Relaxed structures: TaNb2Fe8Al

One point defect at a time was put into TaNb2Fe8Al: Al-on-Fe antisite (site 4 of 4); Nb vacancy (next to 3 Al, 12 Fe and 1 Ta); Nb vacancy (next to 1 Al, 12 Fe and 3 Ta). The perfect cell has 36 atoms. Its lattice was held, and the atoms relaxed.

TaNb2Fe8Al (P3m1), spin-polarized, relaxed in r2SCAN:
{"group": "P3m1", "cell": {"a": 4.843, "c": 7.867}, "sites": [["Al", "1c", "2/3", "1/3", 0.4929], ["Fe", "1b", "1/3", "2/3", 0.4344], ["Fe", "1b", "1/3", "2/3", 0.9343], ["Fe", "3d", 0.1651, 0.3302, 0.683], ["Fe", "3d", 0.5029, 0.0059, 0.1836], ["Nb", "1a", 0, 0, 0.3762], ["Nb", "1c", "2/3", "1/3", 0.8682], ["Ta", "1a", 0, 0, 0.9928]]}

TaNb2Fe8Al (P3m1), spin-polarized, relaxed in PBEsol (doubtful):
{"group": "P3m1", "cell": {"a": 4.67, "c": 7.724}, "sites": [["Al", "1c", "2/3", "1/3", 0.5088], ["Fe", "1b", "1/3", "2/3", 0.0587], ["Fe", "1b", "1/3", "2/3", 0.5637], ["Fe", "3d", 0.1636, 0.3272, 0.3175], ["Fe", "3d", 0.5039, 0.0079, 0.8157], ["Nb", "1a", 0, 0, 0.6268], ["Nb", "1c", "2/3", "1/3", 0.1444], ["Ta", "1a", 0, 0, 0.9992]]}

A neutral Al-on-Fe antisite (site 4 of 4) in TaNb2Fe8Al (P3m1), 36-atom cell, spin-polarized, relaxed in r2SCAN:
36
Lattice="0 0 7.8673 0 8.3883 0 -7.2645 -4.1941 0" pbc="T T T"
Fe -3.609 -2.083 1.445
Fe -2.421 -0.021 1.446
Fe -6.036 2.107 1.446
Fe -3.654 2.105 1.442
Fe -1.193 2.11 1.444
Fe -4.844 4.166 1.445
Fe -0.002 4.173 1.444
Fe -1.228 6.306 1.442
Fe -6.081 -2.081 1.455
Nb -2.401 4.182 2.919
Nb -4.839 -0.003 2.957
Nb -7.26 4.192 2.957
Fe -4.858 -2.787 3.386
Fe -2.425 1.401 3.42
Fe -0.004 5.594 3.42
Al -7.257 -1.402 3.882
Al -2.409 -1.377 3.863
Al -4.855 2.774 3.863
Fe -6.086 -3.489 5.385
Fe -4.864 -1.373 5.385
Fe -6.04 0.7 5.371
Fe -3.646 0.696 5.365
Fe -1.205 0.687 5.371
Fe -2.409 2.788 5.381
Al -3.619 4.885 5.383
Fe -1.198 4.886 5.381
Fe -0.004 7.003 5.365
Nb -0.001 2.797 6.823
Nb -2.396 -1.376 6.854
Nb -4.85 2.763 6.854
Fe -2.422 1.401 7.347
Fe -0.003 5.591 7.347
Fe -4.857 -2.788 7.365
Ta -7.255 -4.182 7.812
Ta -4.849 -0.014 7.812
Ta -2.418 4.192 7.826

A neutral Al-on-Fe antisite (site 4 of 4) in TaNb2Fe8Al (P3m1), 36-atom cell, spin-polarized, relaxed in PBEsol:
36
Lattice="0 0 7.7236 0 8.0887 0 -7.005 -4.0444 0" pbc="T T T"
Ta -7.002 -4.033 0.019
Ta -4.678 -0.008 0.019
Fe -5.852 -2.014 1.399
Fe -2.333 -0.033 1.42
Fe -5.808 2.037 1.42
Fe -3.522 2.028 1.423
Fe -1.14 2.037 1.433
Fe -4.667 4.013 1.424
Fe 0.001 4.013 1.433
Fe -3.474 6.08 1.424
Fe -1.183 6.08 1.423
Nb -4.667 -0.003 2.89
Nb -7.001 4.044 2.89
Nb -2.323 4.037 2.855
Fe -4.74 -2.656 3.352
Fe -7.002 1.336 3.372
Fe -2.322 1.351 3.372
Al -2.317 -1.33 3.792
Al -4.677 2.672 3.792
Al -0.009 2.702 3.794
Fe -5.895 -3.379 5.267
Fe -4.691 -1.294 5.267
Fe -5.825 0.657 5.274
Fe -3.524 0.666 5.285
Fe -1.146 0.672 5.274
Fe -2.304 2.695 5.259
Al -3.496 4.715 5.276
Fe -1.151 4.692 5.259
Fe -0.003 6.763 5.285
Nb -7.002 -1.35 6.61
Nb -2.309 -1.3 6.628
Nb -4.698 2.649 6.628
Fe -4.679 -2.691 7.274
Fe -2.317 1.361 7.262
Fe -0.002 5.371 7.262
Ta -2.331 4.042 7.709

A neutral Nb vacancy (next to 3 Al, 12 Fe and 1 Ta) in TaNb2Fe8Al (P3m1), 36-atom cell, spin-polarized, relaxed in r2SCAN:
{"group": "P31m", "cell": {"a": 8.388, "c": 7.867}, "sites": [["Al", "3c", 0, 0.3242, 0.4895], ["Fe", "3c", 0, 0.4973, 0.1856], ["Fe", "3c", 0, 0.665, 0.9348], ["Fe", "3c", 0, 0.6708, 0.4338], ["Fe", "3c", 0, 0.8353, 0.6888], ["Fe", "6d", 0.1641, 0.3338, 0.181], ["Fe", "6d", 0.1687, 0.6671, 0.6817], ["Nb", "2b", "1/3", "2/3", 0.3772], ["Nb", "3c", 0, 0.3331, 0.8665], ["Ta", "1a", 0, 0, 0.0119], ["Ta", "2b", "1/3", "2/3", 0.9915]]}

A neutral Nb vacancy (next to 3 Al, 12 Fe and 1 Ta) in TaNb2Fe8Al (P3m1), 36-atom cell, spin-polarized, relaxed in PBEsol:
{"group": "P31m", "cell": {"a": 8.089, "c": 7.724}, "sites": [["Al", "3c", 0, 0.6967, 0.5167], ["Fe", "3c", 0, 0.1622, 0.3124], ["Fe", "3c", 0, 0.3339, 0.0598], ["Fe", "3c", 0, 0.3385, 0.5655], ["Fe", "3c", 0, 0.5049, 0.8145], ["Fe", "6d", 0.1639, 0.8291, 0.8165], ["Fe", "6d", 0.1689, 0.5028, 0.3186], ["Nb", "2b", "1/3", "2/3", 0.6216], ["Nb", "3c", 0, 0.6692, 0.1471], ["Ta", "1a", 0, 0, 0.9741], ["Ta", "2b", "1/3", "2/3", 0.0007]]}

A neutral Nb vacancy (next to 1 Al, 12 Fe and 3 Ta) in TaNb2Fe8Al (P3m1), 36-atom cell, spin-polarized, relaxed in r2SCAN:
{"group": "P31m", "cell": {"a": 8.388, "c": 7.867}, "sites": [["Al", "1a", 0, 0, 0.5079], ["Al", "2b", "1/3", "2/3", 0.4926], ["Fe", "3c", 0, 0.1632, 0.1844], ["Fe", "3c", 0, 0.3325, 0.9356], ["Fe", "3c", 0, 0.3333, 0.4346], ["Fe", "3c", 0, 0.5011, 0.6837], ["Fe", "6d", 0.1664, 0.832, 0.6841], ["Fe", "6d", 0.1673, 0.5051, 0.1832], ["Nb", "2b", "1/3", "2/3", 0.8678], ["Nb", "3c", 0, 0.6683, 0.3757], ["Ta", "3c", 0, 0.6845, 0.9887]]}

A neutral Nb vacancy (next to 1 Al, 12 Fe and 3 Ta) in TaNb2Fe8Al (P3m1), 36-atom cell, spin-polarized, relaxed in PBEsol:
{"group": "P31m", "cell": {"a": 8.089, "c": 7.724}, "sites": [["Al", "1a", 0, 0, 0.478], ["Al", "2b", "1/3", "2/3", 0.5073], ["Fe", "3c", 0, 0.4973, 0.3189], ["Fe", "3c", 0, 0.6627, 0.062], ["Fe", "3c", 0, 0.6682, 0.5669], ["Fe", "3c", 0, 0.8371, 0.8133], ["Fe", "6d", 0.1662, 0.3347, 0.3157], ["Fe", "6d", 0.1682, 0.6631, 0.8174], ["Nb", "2b", "1/3", "2/3", 0.1388], ["Nb", "3c", 0, 0.3311, 0.6272], ["Ta", "3c", 0, 0.3105, 0.0088]]}
